Relaxed surfaces of Pt5InP (P4/mmm)

Miller indices refer to the conventional cell with roughly a = 4.0 Å, c = 7.0 Å. A slab's termination, or an adsorbate's site, needn't be the most stable one. Unless it was free, the lattice is the bulk crystal's, which may come from another functional.

A (001) slab (4 In, 4 P and 20 Pt atoms), relaxed in RPBE:
28
Lattice="5.6828 0 0 0 5.6828 0 0 0 28.5911" pbc="T T F"
P 0 0 7.589
Pt 1.472 1.472 8.616
Pt 4.211 1.472 8.616
Pt 1.472 4.211 8.616
Pt 4.211 4.211 8.616
In 2.841 0 10.689
In 0 2.841 10.689
Pt 2.841 2.841 10.734
Pt 0 0 10.768
Pt 1.417 1.417 12.857
Pt 4.266 1.417 12.857
Pt 1.417 4.266 12.857
Pt 4.266 4.266 12.857
P 0 0 14.326
P 2.841 2.841 14.265
Pt 1.424 1.424 15.734
Pt 4.259 1.424 15.734
Pt 1.424 4.259 15.734
Pt 4.259 4.259 15.734
Pt 2.841 2.841 17.823
Pt 0 0 17.857
In 2.841 0 17.902
In 0 2.841 17.902
Pt 1.37 1.37 19.975
Pt 4.313 1.37 19.975
Pt 1.37 4.313 19.975
Pt 4.313 4.313 19.975
P 2.841 2.841 21.002

A (001) slab with CO2H added as an adsorbate (1 C, 1 H, 4 In, 2 O, 4 P and 20 Pt atoms), relaxed in RPBE with the first 23 atoms held:
32
Lattice="5.6828 0 0 0 5.6828 0 0 0 28.5911" pbc="T T F"
P 0 0 6.339
Pt 1.472 1.472 7.366
Pt 4.211 1.472 7.366
Pt 1.472 4.211 7.366
Pt 4.211 4.211 7.366
In 2.841 0 9.439
In 0 2.841 9.439
Pt 0 0 9.518
Pt 2.841 2.841 9.484
Pt 1.417 1.417 11.607
Pt 4.266 1.417 11.607
Pt 1.417 4.266 11.607
Pt 4.266 4.266 11.607
P 2.841 2.841 13.015
P 0 0 13.076
Pt 1.424 1.424 14.484
Pt 4.259 1.424 14.484
Pt 1.424 4.259 14.484
Pt 4.259 4.259 14.484
Pt 0 0 16.607
Pt 2.841 2.841 16.573
In 2.841 0 16.652
In 0 2.841 16.652
Pt 1.376 1.382 18.717
Pt 4.307 1.382 18.716
Pt 1.376 4.312 18.73
Pt 4.306 4.312 18.73
P 2.841 2.842 19.788
C 2.843 2.7 21.715
H 2.845 4.634 21.859
O 2.841 1.604 22.227
O 2.844 3.839 22.431

A (001) slab with CO2H added as an adsorbate (1 C, 1 H, 4 In, 2 O, 4 P and 20 Pt atoms), relaxed in RPBE with the first 23 atoms held:
32
Lattice="5.6828 0 0 0 5.6828 0 0 0 28.5911" pbc="T T F"
P 0 0 6.339
Pt 1.472 1.472 7.366
Pt 4.211 1.472 7.366
Pt 1.472 4.211 7.366
Pt 4.211 4.211 7.366
In 2.841 0 9.439
In 0 2.841 9.439
Pt 0 0 9.518
Pt 2.841 2.841 9.484
Pt 1.417 1.417 11.607
Pt 4.266 1.417 11.607
Pt 1.417 4.266 11.607
Pt 4.266 4.266 11.607
P 2.841 2.841 13.015
P 0 0 13.076
Pt 1.424 1.424 14.484
Pt 4.259 1.424 14.484
Pt 1.424 4.259 14.484
Pt 4.259 4.259 14.484
Pt 0 0 16.607
Pt 2.841 2.841 16.573
In 2.841 0 16.652
In 0 2.841 16.652
Pt 4.352 1.336 18.69
Pt 1.411 1.411 18.666
Pt 4.281 4.269 18.683
Pt 1.338 4.376 19.072
P 2.906 2.757 19.772
C 0.942 4.917 21.028
H 2.81 5.306 21.247
O 5.513 4.823 21.492
O 1.986 5.328 21.774

A (001) slab with CO2H added as an adsorbate (1 C, 1 H, 4 In, 2 O, 4 P and 20 Pt atoms), relaxed in RPBE with the first 23 atoms held:
32
Lattice="5.6828 0 0 0 5.6828 0 0 0 28.5911" pbc="T T F"
P 0 0 6.339
Pt 1.472 1.472 7.366
Pt 4.211 1.472 7.366
Pt 1.472 4.211 7.366
Pt 4.211 4.211 7.366
In 2.841 0 9.439
In 0 2.841 9.439
Pt 0 0 9.518
Pt 2.841 2.841 9.484
Pt 1.417 1.417 11.607
Pt 4.266 1.417 11.607
Pt 1.417 4.266 11.607
Pt 4.266 4.266 11.607
P 2.841 2.841 13.015
P 0 0 13.076
Pt 1.424 1.424 14.484
Pt 4.259 1.424 14.484
Pt 1.424 4.259 14.484
Pt 4.259 4.259 14.484
Pt 0 0 16.607
Pt 2.841 2.841 16.573
In 2.841 0 16.652
In 0 2.841 16.652
Pt 1.374 1.374 18.721
Pt 4.308 1.377 18.724
Pt 1.377 4.308 18.724
Pt 4.307 4.306 18.739
P 2.836 2.835 19.754
O 2.713 2.716 21.449
O 4.306 4.254 22.118
C 3.455 3.432 22.357
H 3.134 3.123 23.37
